Relaxed structures: F-43m ZnS(100) on Pnma Ba3GeO(010)

4 cells of ZnS(100) on 1 of Ba3GeO(010), with [01-1] along [001]; the film is strained by −0.1% and −1.1% in the plane and +0.8% along its normal. The learned potential PET-MAD placed the film on the substrate, for up to three pairs of terminations. DFT then relaxed up to 6 Å on each side of the interface, with the rest of the substrate held and the rest of the film rigid, and the same atoms of each slab alone.

The strained slab of F-43m ZnS(100) alone (28 S and 28 Zn atoms), relaxed in r2SCAN+rVV10:
56
Lattice="7.5074 0 0 0 7.5859 0 0 0 30.24" pbc="T T F"
Zn 6.011 0.138 6.719
Zn 2.258 3.931 6.719
S 2.258 1.818 6.934
S 6.012 2.251 6.934
S 6.012 5.611 6.934
S 2.258 6.043 6.934
Zn 0.381 2.033 8.341
Zn 4.135 2.034 8.341
Zn 0.382 5.827 8.341
Zn 4.135 5.826 8.341
S 0.37 0.137 9.704
S 4.148 0.137 9.704
S 0.394 3.93 9.704
S 4.124 3.93 9.704
Zn 2.259 0.137 11.057
Zn 6.013 0.137 11.074
Zn 2.259 3.93 11.074
Zn 6.013 3.93 11.057
S 2.259 2.033 12.408
S 6.013 2.033 12.408
S 2.259 5.826 12.408
S 6.013 5.826 12.408
Zn 0.383 2.033 13.771
Zn 4.136 2.033 13.771
Zn 0.383 5.826 13.771
Zn 4.136 5.826 13.771
S 0.383 0.137 15.115
S 4.136 0.137 15.115
S 0.383 3.93 15.115
S 4.136 3.93 15.115
Zn 2.259 0.137 16.478
Zn 6.013 0.137 16.478
Zn 2.259 3.93 16.478
Zn 6.013 3.93 16.478
S 2.259 2.033 17.822
S 6.013 2.033 17.822
S 2.259 5.826 17.822
S 6.013 5.826 17.822
Zn 0.383 2.034 19.184
Zn 4.136 2.035 19.164
Zn 0.383 5.828 19.164
Zn 4.137 5.827 19.184
S 0.38 0.122 20.523
S 4.134 0.153 20.524
S 0.38 3.946 20.524
S 4.134 3.916 20.523
Zn 2.257 0.139 21.895
Zn 6.011 0.14 21.895
Zn 2.257 3.933 21.895
Zn 6.011 3.932 21.895
S 2.03 2.036 23.286
S 6.236 2.036 23.29
S 2.482 5.829 23.29
S 5.783 5.829 23.286
Zn 4.132 2.038 23.5
Zn 0.379 5.831 23.5

The interface (30 Ba, 10 Ge, 10 O, 28 S and 28 Zn atoms), relaxed in r2SCAN+rVV10:
106
Lattice="7.5074 0 0 0 7.5859 0 0 0 60.48" pbc="T T F"
O 4.145 3.684 6.505
Ba 5.199 1.669 6.567
Ba 5.694 5.381 6.674
Ba 2.91 3.92 8.645
Ba 0.664 0.147 8.825
Ge 7.208 3.423 8.803
Ge 3.862 7.307 8.901
Ba 5.843 5.399 11.032
Ba 5.333 1.646 11.057
O 0.057 7.572 11.387
O 3.684 3.782 11.482
Ba 1.61 2.164 11.877
Ba 2.143 5.957 11.877
Ge 3.682 0.236 14.15
Ba 4.296 3.687 14.15
Ge 0.071 4.029 14.15
Ba 6.965 7.48 14.15
Ba 1.61 2.164 16.422
Ba 2.143 5.957 16.422
O 0 0 16.825
O 3.754 3.793 16.825
Ba 5.364 1.629 17.228
Ba 5.897 5.422 17.228
Ba 0.542 0.106 19.5
Ge 7.436 3.557 19.5
Ba 3.212 3.899 19.5
Ge 3.825 7.35 19.5
Ba 5.364 1.629 21.773
Ba 5.897 5.422 21.773
O 0 0 22.175
O 3.754 3.793 22.175
Ba 1.61 2.164 22.578
Ba 2.143 5.957 22.578
Ge 3.682 0.236 24.851
Ba 4.296 3.687 24.851
Ge 0.071 4.029 24.851
Ba 6.965 7.48 24.851
Ba 1.61 2.164 27.123
Ba 2.143 5.957 27.123
O 3.795 3.914 27.31
O 7.503 0.113 27.518
Ba 5.779 5.678 27.914
Ba 5.386 1.956 27.991
Ge 0.102 3.757 29.743
Ge 3.887 7.534 29.964
Ba 0.521 0.306 30.301
Ba 3.007 4.387 31.103
Ba 6.456 4.644 32.707
O 4.373 3.356 32.847
S 1.668 6.698 32.957
Ba 4.222 1.031 33.14
S 7.384 2.249 34.347
Zn 0.322 7.387 34.571
Zn 6.007 6.495 35.781
Zn 5.812 2.7 35.922
Zn 1.288 2.741 36.11
S 1.563 0.673 36.926
S 1.57 4.782 36.884
S 5.221 0.804 37.033
S 5.312 4.628 36.979
Zn 7.219 0.819 38.335
Zn 3.347 4.614 38.316
Zn 7.283 4.64 38.339
Zn 3.34 0.811 38.394
S 3.418 2.733 39.689
S 7.184 2.729 39.676
S 3.43 6.49 39.703
S 7.179 6.523 39.693
Zn 1.55 2.722 41.052
Zn 5.304 2.722 41.052
Zn 1.55 6.515 41.052
Zn 5.304 6.515 41.052
S 1.55 0.826 42.396
S 5.304 0.826 42.396
S 1.55 4.619 42.396
S 5.304 4.619 42.396
Zn 3.427 0.826 43.759
Zn 7.181 0.826 43.759
Zn 3.427 4.619 43.759
Zn 7.181 4.619 43.759
S 3.427 2.722 45.103
S 7.181 2.722 45.103
S 3.427 6.515 45.103
S 7.181 6.515 45.103
Zn 1.55 2.722 46.466
Zn 5.304 2.722 46.466
Zn 1.55 6.515 46.466
Zn 5.304 6.515 46.466
S 1.548 0.826 47.822
S 5.301 0.826 47.793
S 1.548 4.619 47.793
S 5.301 4.619 47.822
Zn 3.45 0.829 49.17
Zn 7.152 0.829 49.168
Zn 3.399 4.622 49.168
Zn 7.204 4.622 49.17
S 3.421 2.725 50.523
S 7.178 2.725 50.525
S 3.424 6.518 50.525
S 7.175 6.518 50.523
Zn 1.548 2.272 51.809
Zn 5.3 3.175 51.808
Zn 5.302 6.065 51.809
Zn 1.546 6.968 51.808
S 1.545 0.826 53.419
S 5.299 4.619 53.419

The strained slab of F-43m ZnS(100) alone (28 S and 28 Zn atoms), relaxed in r2SCAN+rVV10:
56
Lattice="7.5074 0 0 0 7.5859 0 0 0 33.6" pbc="T T F"
S 7.352 3.052 7.115
S 3.598 6.844 7.115
Zn 1.273 3.056 8.746
Zn 5.921 3.055 8.744
Zn 2.168 6.848 8.744
Zn 5.026 6.849 8.746
S 1.722 1.159 10.02
S 5.475 1.159 10.02
S 1.721 4.952 10.02
S 5.475 4.951 10.02
Zn 7.352 1.134 11.394
Zn 3.598 1.181 11.395
Zn 3.598 4.927 11.394
Zn 7.352 4.974 11.395
S 3.599 3.054 12.746
S 7.353 3.054 12.727
S 3.599 6.847 12.727
S 7.353 6.847 12.746
Zn 1.722 3.053 14.098
Zn 5.476 3.053 14.098
Zn 1.722 6.846 14.098
Zn 5.476 6.846 14.098
S 1.722 1.157 15.441
S 5.476 1.157 15.441
S 1.722 4.95 15.441
S 5.476 4.95 15.441
Zn 3.599 1.157 16.805
Zn 7.353 1.157 16.805
Zn 3.599 4.95 16.805
Zn 7.353 4.95 16.805
S 3.599 3.053 18.148
S 7.353 3.053 18.148
S 3.599 6.846 18.148
S 7.353 6.846 18.148
Zn 1.722 3.053 19.512
Zn 5.476 3.053 19.512
Zn 1.722 6.846 19.512
Zn 5.476 6.846 19.512
S 5.473 1.158 20.838
S 1.72 4.95 20.838
S 1.72 1.157 20.867
S 5.474 4.95 20.867
Zn 3.622 1.16 22.215
Zn 7.325 1.16 22.213
Zn 3.571 4.953 22.213
Zn 7.376 4.953 22.215
S 3.594 3.057 23.568
S 7.35 3.056 23.57
S 3.597 6.849 23.57
S 7.347 6.85 23.568
Zn 1.72 2.603 24.854
Zn 5.472 3.506 24.853
Zn 5.474 6.396 24.854
Zn 1.719 7.299 24.853
S 1.717 1.157 26.464
S 5.471 4.95 26.464
